Relaxed surfaces of Fe4CoSi (P4/mmm)

Miller indices refer to the conventional cell with roughly a = 2.8 Å, c = 8.3 Å. A slab's termination, or an adsorbate's site, needn't be the most stable one. Unless it was free, the lattice is the bulk crystal's, which may come from another functional.

A (110) slab (12 Co, 48 Fe and 12 Si atoms), relaxed in r2SCAN:
72
Lattice="4.0249 0 0 0 16.5213 0 0 0 24.2022" pbc="T T F"
Si 2.012 4.13 6.904
Si 2.012 12.391 6.904
Fe 0 2.796 7.004
Fe 0 5.464 7.004
Fe 0 11.057 7.004
Fe 0 13.725 7.004
Co 0 0 7.149
Fe 2.012 1.389 7.066
Fe 2.012 6.872 7.066
Co 0 8.261 7.149
Fe 2.012 9.649 7.066
Fe 2.012 15.133 7.066
Fe 2.012 2.811 9.031
Fe 2.012 5.45 9.031
Fe 2.012 11.071 9.031
Fe 2.012 13.711 9.031
Co 2.012 0 9.067
Fe 0 1.418 9.077
Si 0 4.13 9.149
Fe 0 6.843 9.077
Co 2.012 8.261 9.067
Fe 0 9.679 9.077
Si 0 12.391 9.149
Fe 0 15.103 9.077
Co 0 0 11.096
Fe 2.012 1.405 11.086
Fe 0 2.793 11.106
Si 2.012 4.13 11.091
Fe 0 5.467 11.106
Fe 2.012 6.856 11.086
Co 0 8.261 11.096
Fe 2.012 9.665 11.086
Fe 0 11.054 11.106
Si 2.012 12.391 11.091
Fe 0 13.728 11.106
Fe 2.012 15.117 11.086
Co 2.012 0 13.106
Fe 0 1.405 13.117
Fe 2.012 2.793 13.096
Si 0 4.13 13.111
Fe 2.012 5.467 13.096
Fe 0 6.856 13.117
Co 2.012 8.261 13.106
Fe 0 9.665 13.117
Fe 2.012 11.054 13.096
Si 0 12.391 13.111
Fe 2.012 13.728 13.096
Fe 0 15.117 13.117
Co 0 0 15.136
Fe 2.012 1.418 15.125
Si 2.012 4.13 15.053
Fe 2.012 6.843 15.125
Co 0 8.261 15.136
Fe 2.012 9.679 15.125
Si 2.012 12.391 15.053
Fe 2.012 15.103 15.125
Fe 0 2.811 15.171
Fe 0 5.45 15.171
Fe 0 11.071 15.171
Fe 0 13.711 15.171
Co 2.012 0 17.054
Fe 0 1.389 17.136
Fe 0 6.872 17.136
Co 2.012 8.261 17.054
Fe 0 9.649 17.136
Fe 0 15.133 17.136
Fe 2.012 2.796 17.199
Fe 2.012 5.464 17.199
Fe 2.012 11.057 17.199
Fe 2.012 13.725 17.199
Si 0 4.13 17.298
Si 0 12.391 17.298

A (103) slab (12 Co, 48 Fe and 12 Si atoms), relaxed in r2SCAN:
72
Lattice="2.846 0 0 0 23.7602 0 0 0 24.1029" pbc="T T F"
Fe 0 9.913 6.967
Fe 0 21.793 6.967
Fe 1.423 0.048 7.091
Fe 1.423 3.986 7.113
Fe 0 5.994 7.101
Si 1.423 7.96 7.129
Fe 1.423 11.928 7.091
Fe 1.423 15.866 7.113
Fe 0 17.874 7.101
Si 1.423 19.84 7.129
Co 0 2.004 7.161
Co 0 13.884 7.161
Fe 1.423 9.87 9.039
Fe 1.423 21.75 9.039
Fe 1.423 2.002 9.101
Fe 0 4.023 9.077
Si 1.423 5.955 9.121
Fe 0 7.876 9.056
Co 0 11.867 9.062
Fe 1.423 13.882 9.101
Fe 0 15.903 9.077
Si 1.423 17.835 9.121
Fe 0 19.756 9.056
Co 0 23.747 9.062
Fe 0 5.833 11.048
Co 0 9.834 11.043
Fe 0 17.713 11.048
Co 0 21.714 11.043
Fe 0 1.953 11.09
Si 1.423 3.895 11.058
Fe 1.423 7.831 11.056
Fe 1.423 11.837 11.07
Fe 0 13.833 11.09
Si 1.423 15.775 11.058
Fe 1.423 19.712 11.056
Fe 1.423 23.717 11.07
Si 1.423 1.849 13.045
Fe 0 3.791 13.013
Fe 1.423 5.787 13.033
Fe 1.423 9.793 13.047
Si 1.423 13.729 13.045
Fe 0 15.671 13.013
Fe 1.423 17.667 13.033
Fe 1.423 21.673 13.047
Co 0 7.79 13.06
Fe 0 11.791 13.055
Co 0 19.67 13.06
Fe 0 23.671 13.055
Fe 0 1.721 15.026
Fe 1.423 3.742 15.002
Co 0 5.757 15.041
Fe 0 9.749 15.046
Si 1.423 11.669 14.982
Fe 0 13.601 15.026
Fe 1.423 15.622 15.002
Co 0 17.637 15.041
Fe 0 21.629 15.046
Si 1.423 23.549 14.982
Fe 1.423 7.754 15.064
Fe 1.423 19.634 15.064
Co 0 3.74 16.942
Co 0 15.62 16.942
Fe 1.423 1.758 16.99
Fe 1.423 5.696 17.012
Si 1.423 9.664 16.974
Fe 0 11.63 17.002
Fe 1.423 13.638 16.99
Fe 1.423 17.576 17.012
Si 1.423 21.544 16.974
Fe 0 23.51 17.002
Fe 0 7.711 17.136
Fe 0 19.591 17.136

A (001) slab (4 Co, 16 Fe and 4 Si atoms), relaxed in r2SCAN:
24
Lattice="4.0249 0 0 0 4.0249 0 0 0 30.6613" pbc="T T F"
Si 2.012 0 7.221
Fe 0 0 8.384
Fe 2.012 2.012 8.384
Fe 2.012 0 9.823
Fe 0 2.012 9.815
Co 0 0 11.207
Co 2.012 2.012 11.207
Fe 2.012 0 12.621
Fe 0 2.012 12.622
Fe 0 0 14.003
Fe 2.012 2.012 14.003
Si 2.012 0 15.33
Si 0 2.012 15.332
Fe 0 0 16.659
Fe 2.012 2.012 16.659
Fe 2.012 0 18.039
Fe 0 2.012 18.04
Co 0 0 19.455
Co 2.012 2.012 19.455
Fe 2.012 0 20.847
Fe 0 2.012 20.838
Fe 0 0 22.277
Fe 2.012 2.012 22.277
Si 0 2.012 23.44

A (102) slab (10 Co, 40 Fe and 10 Si atoms), relaxed in r2SCAN:
60
Lattice="2.846 0 0 0 20.0637 0 0 0 25.8577" pbc="T T F"
Co 0 0.097 7.197
Fe 1.423 8.07 7.543
Fe 1.423 18.185 7.495
Fe 0 6.13 7.738
Fe 0 16.181 7.727
Si 1.423 4.238 8.205
Si 1.423 14.276 8.249
Fe 0 2.272 8.453
Fe 0 12.338 8.564
Fe 1.423 10.393 9.027
Fe 1.423 0.373 9.075
Co 0 8.407 9.421
Co 0 18.456 9.429
Fe 1.423 6.429 9.793
Fe 1.423 16.491 9.779
Fe 0 4.454 10.137
Fe 0 14.534 10.165
Si 1.423 2.581 10.579
Si 1.423 12.639 10.563
Fe 0 0.707 11.015
Fe 0 10.734 10.969
Fe 1.423 8.774 11.401
Fe 1.423 18.805 11.4
Co 0 6.8 11.746
Co 0 16.836 11.756
Fe 1.423 4.831 12.122
Fe 1.423 14.873 12.134
Fe 0 2.886 12.508
Fe 0 12.907 12.503
Si 1.423 0.979 12.929
Si 1.423 11.011 12.929
Fe 0 19.135 13.35
Fe 0 9.114 13.355
Fe 1.423 7.149 13.724
Fe 1.423 17.19 13.736
Co 0 5.185 14.102
Co 0 15.221 14.112
Fe 1.423 3.216 14.458
Fe 1.423 13.247 14.457
Fe 0 1.25 14.843
Fe 0 11.287 14.889
Si 1.423 9.382 15.295
Si 1.423 19.44 15.28
Fe 0 7.488 15.692
Fe 0 17.567 15.721
Fe 1.423 5.531 16.079
Fe 1.423 15.592 16.065
Co 0 3.566 16.429
Co 0 13.615 16.437
Fe 1.423 1.584 16.783
Fe 1.423 11.628 16.831
Fe 0 9.683 17.294
Fe 0 19.75 17.405
Si 1.423 7.746 17.608
Si 1.423 17.784 17.653
Fe 0 5.841 18.131
Fe 0 15.892 18.12
Fe 1.423 13.952 18.315
Fe 1.423 3.837 18.363
Co 0 1.861 18.661
